Relaxed structures: Pm-3m LuMg(100) on P63mc AlN(10-10)

7 cells of LuMg(100) on 6 of AlN(10-10), with [012] along [2-42-3]; the film is strained by +0.4% and −4.3% in the plane and +2.5% along its normal. The learned potential PET-MAD placed the film on the substrate, for up to three pairs of terminations. DFT then relaxed up to 6 Å on each side of the interface, with the rest of the substrate held and the rest of the film rigid, and the same atoms of each slab alone.

The interface (84 Al, 28 Lu, 28 Mg and 84 N atoms), relaxed in r2SCAN+rVV10:
224
Lattice="6.2031 4.9718 0 -6.2031 9.9436 0 0 0 46.08" pbc="T T F"
N -0.002 3.088 6.804
N 3.1 3.088 6.804
N -3.103 8.06 6.804
N -0.002 8.06 6.804
N 3.1 8.06 6.804
N -0.002 13.032 6.804
Al -0.003 4.838 7.001
Al 3.099 4.838 7.001
Al -3.104 9.81 7.001
Al -0.003 9.81 7.001
Al 3.099 9.81 7.001
Al -0.003 14.782 7.001
Al -1.552 2.504 7.571
Al 1.55 2.504 7.571
N -1.553 5.576 7.634
N 1.548 5.576 7.634
N 4.65 5.576 7.634
Al -4.653 7.476 7.571
Al -1.552 7.476 7.571
Al 1.55 7.476 7.571
N -4.655 10.548 7.634
N -1.553 10.548 7.634
N 1.548 10.548 7.634
Al -1.552 12.448 7.571
N -1.552 3.065 9.444
N 1.55 3.065 9.444
N -4.654 8.037 9.444
N -1.552 8.037 9.444
N 1.55 8.037 9.444
N -1.552 13.008 9.444
Al -1.552 4.949 9.48
Al 1.55 4.949 9.48
Al 4.651 4.949 9.48
Al -4.654 9.921 9.48
Al -1.552 9.921 9.48
Al 1.55 9.921 9.48
N -0.002 0.586 10.33
Al -0.001 2.49 10.326
Al 3.1 2.489 10.326
N -3.103 5.558 10.33
N -0.002 5.558 10.33
N 3.1 5.558 10.33
Al -3.103 7.461 10.326
Al -0.001 7.461 10.326
Al 3.1 7.461 10.326
N -3.103 10.53 10.33
N -0.002 10.53 10.33
Al -0.001 12.433 10.326
N 0 3.066 12.125
N 3.102 3.066 12.125
Al 0 4.963 12.125
Al 3.102 4.963 12.125
N -3.102 8.038 12.125
N 0 8.038 12.125
N 3.102 8.038 12.125
Al -3.102 9.935 12.125
Al 0 9.935 12.125
Al 3.102 9.935 12.125
N 0 13.01 12.125
Al 0 14.907 12.125
Al 1.551 2.478 13.02
N -1.551 5.552 13.02
N 1.551 5.552 13.02
N 4.652 5.552 13.02
Al -1.551 7.449 13.02
Al 1.551 7.449 13.02
Al 4.652 7.449 13.02
N -4.652 10.524 13.02
N -1.551 10.524 13.02
N 1.551 10.524 13.02
Al -1.551 12.421 13.02
Al 1.551 12.421 13.02
N -1.551 3.066 14.811
N 1.551 3.066 14.811
Al -1.551 4.963 14.811
Al 1.551 4.963 14.811
Al 4.652 4.963 14.811
N -4.652 8.038 14.811
N -1.551 8.038 14.811
N 1.551 8.038 14.811
Al -4.652 9.935 14.811
Al -1.551 9.935 14.811
Al 1.551 9.935 14.811
N -1.551 13.01 14.811
N 0 0.58 15.706
Al 0 2.478 15.706
N -3.102 5.552 15.706
N 0 5.552 15.706
N 3.102 5.552 15.706
Al -3.102 7.449 15.706
Al 0 7.449 15.706
Al 3.102 7.449 15.706
N -3.102 10.524 15.706
N 0 10.524 15.706
Al -3.102 12.421 15.706
Al 0 12.421 15.706
N 0 3.066 17.497
N 3.102 3.066 17.497
Al 0 4.963 17.497
Al 3.102 4.963 17.497
N -3.102 8.038 17.497
N 0 8.038 17.497
N 3.102 8.038 17.497
Al -3.102 9.935 17.497
Al 0 9.935 17.497
Al 3.102 9.935 17.497
N 0 13.01 17.497
Al 0 14.907 17.497
Al 1.551 2.478 18.392
N -1.551 5.552 18.392
N 1.551 5.552 18.392
N 4.652 5.552 18.392
Al -1.551 7.449 18.392
Al 1.551 7.449 18.392
Al 4.652 7.449 18.392
N -4.652 10.524 18.392
N -1.551 10.524 18.392
N 1.551 10.524 18.392
Al -1.551 12.421 18.392
Al 1.551 12.421 18.392
N -1.568 3.068 20.202
N 1.536 3.066 20.176
Al -1.56 4.963 20.154
Al 1.551 4.965 20.162
Al 4.652 4.961 20.185
N -4.641 8.032 20.179
N -1.552 8.044 20.182
N 1.546 8.044 20.202
Al -4.642 9.927 20.199
Al -1.543 9.938 20.207
Al 1.539 9.941 20.188
N -1.552 13.004 20.178
N -0.009 5.566 21.018
Al -3.112 12.397 21.043
N -0.002 0.574 21.079
Al -0.011 2.448 21.066
N -3.094 5.56 21.052
N 3.088 5.576 21.059
Al -3.093 7.472 21.098
Al -0.017 7.471 21.097
Al 3.083 7.459 21.119
N -3.093 10.508 21.121
N 0.011 10.513 21.126
Al 0.013 12.413 21.065
Al -0.053 4.904 22.727
N 3.071 3.115 22.785
Al -3.077 4.968 22.804
Al 3.037 4.987 22.825
N 0.035 13.06 22.816
Al 0.016 0.027 22.896
N -0.027 3.03 22.866
N -3.081 8.042 22.905
N -0.053 8.018 22.908
N 3.046 8.018 22.995
Al 0.038 9.93 22.972
Al -3.042 9.954 22.978
Al -1.563 12.559 23.644
Al 1.577 2.546 23.756
N -1.527 5.403 23.779
N 1.453 5.43 23.751
N 4.598 5.517 23.763
N 1.651 10.516 23.823
N -4.64 10.595 23.784
N -1.485 10.658 23.837
Al 1.531 12.441 23.793
Al -1.592 7.345 23.905
Al 1.428 7.317 23.856
Al 4.665 7.414 23.872
Lu 0.094 4.947 25.49
Lu 2.738 9.366 25.516
Lu 4.053 4.872 25.746
Lu -4.697 10.453 25.925
Lu -1.014 11.148 25.926
Lu -3.63 7.408 26.616
Lu -0.405 8.059 26.66
Mg -0.963 2.439 27.572
Mg 2.603 2.949 27.794
Mg 1.98 6.569 27.861
Mg -0.038 13.6 27.999
Mg -1.72 5.63 28.131
Mg -2.591 9.668 28.238
Mg 1.036 10.185 28.225
Lu 0.529 4.433 29.889
Lu 4.022 5.165 29.879
Lu -4.955 10.872 29.901
Lu -3.917 7.387 30.027
Lu -0.386 7.954 29.998
Lu 3.151 8.634 30.041
Lu -1.274 11.629 30.05
Mg -0.848 2.33 31.897
Mg 2.696 3.04 31.897
Mg -1.734 5.881 31.897
Mg 1.81 6.591 31.897
Mg -2.621 9.432 31.897
Mg 0.924 10.142 31.897
Mg 0.038 13.694 31.897
Lu 0.481 4.46 33.799
Lu 4.026 5.171 33.799
Lu -3.95 7.301 33.799
Lu -0.405 8.012 33.799
Lu 3.139 8.722 33.799
Lu -4.836 10.853 33.799
Lu -1.291 11.563 33.799
Mg -0.845 2.327 35.658
Mg 2.699 3.038 35.658
Mg -1.731 5.879 35.658
Mg 1.813 6.589 35.658
Mg -2.618 9.43 35.658
Mg 0.927 10.14 35.658
Mg 0.041 13.692 35.658
Lu 0.484 4.459 37.552
Lu 4.029 5.17 37.552
Lu -3.947 7.3 37.552
Lu -0.402 8.011 37.552
Lu 3.143 8.721 37.552
Lu -4.833 10.852 37.552
Lu -1.288 11.562 37.552
Mg -0.845 2.328 39.508
Mg 2.7 3.038 39.508
Mg -1.731 5.879 39.508
Mg 1.814 6.589 39.508
Mg -2.617 9.43 39.508
Mg 0.928 10.141 39.508
Mg 0.041 13.692 39.508

The strained slab of Pm-3m LuMg(100) alone (28 Lu and 28 Mg atoms), relaxed in r2SCAN+rVV10:
56
Lattice="6.2031 4.9718 0 -6.2031 9.9436 0 0 0 26.88" pbc="T T F"
Lu 0.433 4.508 6.82
Lu 3.977 5.218 6.82
Lu -3.998 7.349 6.82
Lu -0.453 8.059 6.82
Lu 3.091 8.769 6.82
Lu -4.884 10.9 6.82
Lu -1.339 11.61 6.82
Mg -0.897 2.377 8.656
Mg 2.648 3.087 8.656
Mg -1.783 5.928 8.656
Mg 1.762 6.638 8.656
Mg -2.669 9.479 8.656
Mg 0.875 10.189 8.656
Mg -0.011 13.741 8.656
Lu 0.432 4.507 10.536
Lu 3.977 5.218 10.536
Lu -3.998 7.348 10.536
Lu -0.454 8.059 10.536
Lu 3.091 8.769 10.536
Lu -4.885 10.9 10.536
Lu -1.34 11.61 10.536
Mg -0.898 2.376 12.441
Mg 2.647 3.087 12.441
Mg -1.784 5.928 12.441
Mg 1.761 6.638 12.441
Mg -2.67 9.479 12.441
Mg 0.875 10.189 12.441
Mg -0.011 13.741 12.441
Lu 0.432 4.507 14.343
Lu 3.976 5.218 14.343
Lu -3.999 7.348 14.343
Lu -0.455 8.059 14.343
Lu 3.09 8.769 14.343
Lu -4.885 10.9 14.343
Lu -1.341 11.61 14.343
Mg -0.895 2.374 16.202
Mg 2.65 3.084 16.202
Mg -1.781 5.926 16.202
Mg 1.764 6.636 16.202
Mg -2.667 9.477 16.202
Mg 0.878 10.187 16.202
Mg -0.008 13.738 16.202
Lu 0.435 4.506 18.096
Lu 3.979 5.216 18.096
Lu -3.996 7.347 18.096
Lu -0.451 8.058 18.096
Lu 3.093 8.768 18.096
Lu -4.882 10.899 18.096
Lu -1.338 11.609 18.096
Mg -0.894 2.375 20.052
Mg 2.651 3.085 20.052
Mg -1.78 5.926 20.052
Mg 1.764 6.636 20.052
Mg -2.666 9.477 20.052
Mg 0.878 10.188 20.052
Mg -0.008 13.739 20.052

The interface (84 Al, 28 Lu, 28 Mg and 84 N atoms), relaxed in r2SCAN+rVV10:
224
Lattice="6.2031 4.9718 0 -6.2031 9.9436 0 0 0 46.08" pbc="T T F"
N -0.002 3.088 6.913
N 3.1 3.088 6.913
N -3.103 8.06 6.913
N -0.002 8.06 6.913
N 3.1 8.06 6.913
N -0.002 13.032 6.913
Al -0.003 4.838 7.109
Al 3.099 4.838 7.109
Al -3.104 9.81 7.109
Al -0.003 9.81 7.109
Al 3.099 9.81 7.109
Al -0.003 14.782 7.109
Al -1.552 2.504 7.679
Al 1.55 2.504 7.679
N -1.553 5.576 7.742
N 1.548 5.576 7.742
N 4.65 5.576 7.742
Al -4.653 7.476 7.679
Al -1.552 7.476 7.679
Al 1.55 7.476 7.679
N -4.655 10.548 7.742
N -1.553 10.548 7.742
N 1.548 10.548 7.742
Al -1.552 12.448 7.679
N -1.552 3.065 9.553
N 1.55 3.065 9.553
Al -1.552 4.949 9.589
Al 1.55 4.949 9.589
Al 4.651 4.949 9.589
N -4.654 8.037 9.553
N -1.552 8.037 9.553
N 1.55 8.037 9.553
Al -4.654 9.921 9.589
Al -1.552 9.921 9.589
Al 1.55 9.921 9.589
N -1.552 13.008 9.553
N -0.002 0.586 10.439
Al -0.001 2.49 10.435
Al 3.1 2.489 10.435
N -3.103 5.558 10.439
N -0.002 5.558 10.439
N 3.1 5.558 10.439
Al -3.103 7.461 10.435
Al -0.001 7.461 10.435
Al 3.1 7.461 10.435
N -3.103 10.53 10.439
N -0.002 10.53 10.439
Al -0.001 12.433 10.435
N 0 3.066 12.233
N 3.102 3.066 12.233
Al 0 4.963 12.233
Al 3.102 4.963 12.233
N -3.102 8.038 12.233
N 0 8.038 12.233
N 3.102 8.038 12.233
Al -3.102 9.935 12.233
Al 0 9.935 12.233
Al 3.102 9.935 12.233
N 0 13.01 12.233
Al 0 14.907 12.233
Al 1.551 2.478 13.129
N -1.551 5.552 13.129
N 1.551 5.552 13.129
N 4.652 5.552 13.129
Al -1.551 7.449 13.129
Al 1.551 7.449 13.129
Al 4.652 7.449 13.129
N -4.652 10.524 13.129
N -1.551 10.524 13.129
N 1.551 10.524 13.129
Al -1.551 12.421 13.129
Al 1.551 12.421 13.129
N -1.551 3.066 14.919
N 1.551 3.066 14.919
Al -1.551 4.963 14.919
Al 1.551 4.963 14.919
Al 4.652 4.963 14.919
N -4.652 8.038 14.919
N -1.551 8.038 14.919
N 1.551 8.038 14.919
Al -4.652 9.935 14.919
Al -1.551 9.935 14.919
Al 1.551 9.935 14.919
N -1.551 13.01 14.919
N 0 0.58 15.815
Al 0 2.478 15.815
N -3.102 5.552 15.815
N 0 5.552 15.815
N 3.102 5.552 15.815
Al -3.102 7.449 15.815
Al 0 7.449 15.815
Al 3.102 7.449 15.815
N -3.102 10.524 15.815
N 0 10.524 15.815
Al -3.102 12.421 15.815
Al 0 12.421 15.815
N 0 3.066 17.606
N 3.102 3.066 17.606
Al 0 4.963 17.606
Al 3.102 4.963 17.606
N -3.102 8.038 17.606
N 0 8.038 17.606
N 3.102 8.038 17.606
Al -3.102 9.935 17.606
Al 0 9.935 17.606
Al 3.102 9.935 17.606
N 0 13.01 17.606
Al 0 14.907 17.606
Al 1.551 2.478 18.501
N -1.551 5.552 18.501
N 1.551 5.552 18.501
N 4.652 5.552 18.501
Al -1.551 7.449 18.501
Al 1.551 7.449 18.501
Al 4.652 7.449 18.501
N -4.652 10.524 18.501
N -1.551 10.524 18.501
N 1.551 10.524 18.501
Al -1.551 12.421 18.501
Al 1.551 12.421 18.501
N -1.563 3.071 20.298
N 1.548 3.071 20.291
Al -1.567 4.968 20.297
Al 1.543 4.97 20.294
Al 4.653 4.971 20.295
N -4.646 8.041 20.298
N -1.549 8.036 20.302
N 1.544 8.04 20.303
Al -4.643 9.941 20.297
Al -1.553 9.936 20.288
Al 1.544 9.939 20.289
N -1.551 13.015 20.294
N 0.009 0.589 21.169
Al -0.005 2.474 21.17
N -3.121 5.555 21.196
N -0.018 5.55 21.185
N 3.095 5.561 21.173
Al -0.001 7.438 21.192
Al 3.094 7.449 21.195
Al -3.1 7.452 21.191
N -3.087 10.524 21.193
N -0.006 10.525 21.169
Al -3.105 12.417 21.172
Al 0.001 12.425 21.179
Al 0.037 0.041 22.982
N -0.021 3.06 22.975
N 3.087 3.095 22.963
Al -0.052 4.949 22.983
Al 3.085 4.978 22.972
N -0.001 8.035 23.022
N 3.075 8.039 23.025
N -3.067 8.077 23.008
Al -0.008 9.95 22.964
Al -3.037 9.991 23.025
Al 3.014 9.954 23.009
N 0.013 13.073 22.969
Al 1.541 2.488 23.843
N 1.516 5.508 23.816
N 4.654 5.546 23.791
Al -1.547 7.357 23.848
Al -4.649 7.476 23.822
N -4.611 10.581 23.831
Al -1.563 12.478 23.804
N -1.615 5.504 23.864
Al 1.555 7.356 23.89
Al 4.654 7.382 23.851
N -1.49 10.63 23.885
N 1.476 10.6 23.872
Mg -0.117 10.837 25.569
Mg -2.084 4.578 25.722
Mg 1.264 4.907 25.775
Mg 4.73 5.142 25.773
Mg -4.141 10.435 25.811
Mg -3.089 7.442 26.41
Mg 0.153 7.97 26.371
Lu -0.092 2.507 27.641
Lu 3.364 3.056 27.733
Lu 2.685 6.823 27.832
Lu 0.619 13.541 27.842
Lu -1.816 9.58 28.179
Lu 1.708 10.161 28.188
Lu -0.973 5.917 28.306
Mg 4.779 5.247 29.817
Mg -4.198 10.92 29.84
Mg 1.33 4.499 29.875
Mg -3.265 7.438 29.94
Mg -2.28 3.725 29.994
Mg 0.404 8.045 29.98
Mg -0.568 11.691 30.008
Lu -0.099 2.395 31.857
Lu 3.445 3.105 31.857
Lu -0.986 5.946 31.857
Lu 2.559 6.657 31.857
Lu -5.416 8.787 31.857
Lu -1.872 9.498 31.857
Lu 1.673 10.208 31.857
Mg -2.315 3.816 33.759
Mg 1.23 4.526 33.759
Mg 4.774 5.236 33.759
Mg -3.201 7.367 33.759
Mg 0.344 8.077 33.759
Mg -4.087 10.918 33.759
Mg -0.542 11.628 33.759
Lu -0.102 2.395 35.627
Lu 3.443 3.105 35.627
Lu -0.988 5.947 35.627
Lu 2.556 6.657 35.627
Lu -5.419 8.788 35.627
Lu -1.874 9.498 35.627
Lu 1.67 10.208 35.627
Mg -2.312 3.818 37.498
Mg 1.233 4.529 37.498
Mg 4.778 5.239 37.498
Mg -3.198 7.37 37.498
Mg 0.347 8.08 37.498
Mg -4.084 10.921 37.498
Mg -0.539 11.631 37.498
Lu -0.097 2.397 39.375
Lu 3.448 3.107 39.375
Lu -0.983 5.948 39.375
Lu 2.562 6.659 39.375
Lu -5.414 8.789 39.375
Lu -1.869 9.5 39.375
Lu 1.676 10.21 39.375

The strained slab of Pm-3m LuMg(100) alone (28 Lu and 28 Mg atoms), relaxed in r2SCAN+rVV10:
56
Lattice="6.2031 4.9718 0 -6.2031 9.9436 0 0 0 26.88" pbc="T T F"
Mg -2.394 3.876 6.669
Mg 1.151 4.586 6.669
Mg 4.696 5.297 6.669
Mg -3.28 7.428 6.669
Mg 0.264 8.138 6.669
Mg -4.166 10.979 6.669
Mg -0.622 11.689 6.669
Lu -0.179 2.456 8.705
Lu 3.366 3.166 8.706
Lu -1.065 6.007 8.705
Lu 2.48 6.717 8.705
Lu -5.496 8.848 8.706
Lu -1.951 9.559 8.706
Lu 1.594 10.269 8.706
Mg -2.394 3.877 10.631
Mg 1.15 4.587 10.631
Mg 4.695 5.297 10.631
Mg -3.28 7.428 10.631
Mg 0.264 8.138 10.631
Mg -4.167 10.979 10.631
Mg -0.622 11.69 10.631
Lu -0.179 2.456 12.533
Lu 3.366 3.167 12.533
Lu -1.065 6.008 12.533
Lu 2.479 6.718 12.533
Lu -5.496 8.849 12.533
Lu -1.951 9.559 12.533
Lu 1.593 10.269 12.533
Mg -2.395 3.877 14.435
Mg 1.15 4.587 14.435
Mg 4.695 5.297 14.435
Mg -3.281 7.428 14.435
Mg 0.264 8.138 14.435
Mg -4.167 10.979 14.435
Mg -0.622 11.69 14.435
Lu -0.182 2.456 16.302
Lu 3.363 3.167 16.302
Lu -1.068 6.008 16.302
Lu 2.477 6.718 16.302
Lu -5.499 8.849 16.302
Lu -1.954 9.559 16.302
Lu 1.591 10.269 16.302
Mg -2.391 3.88 18.173
Mg 1.153 4.59 18.173
Mg 4.698 5.3 18.173
Mg -3.277 7.431 18.173
Mg 0.267 8.141 18.173
Mg -4.164 10.982 18.173
Mg -0.619 11.692 18.173
Lu -0.176 2.458 20.05
Lu 3.368 3.168 20.05
Lu -1.062 6.009 20.05
Lu 2.482 6.72 20.05
Lu -5.493 8.851 20.05
Lu -1.949 9.561 20.05
Lu 1.596 10.271 20.05
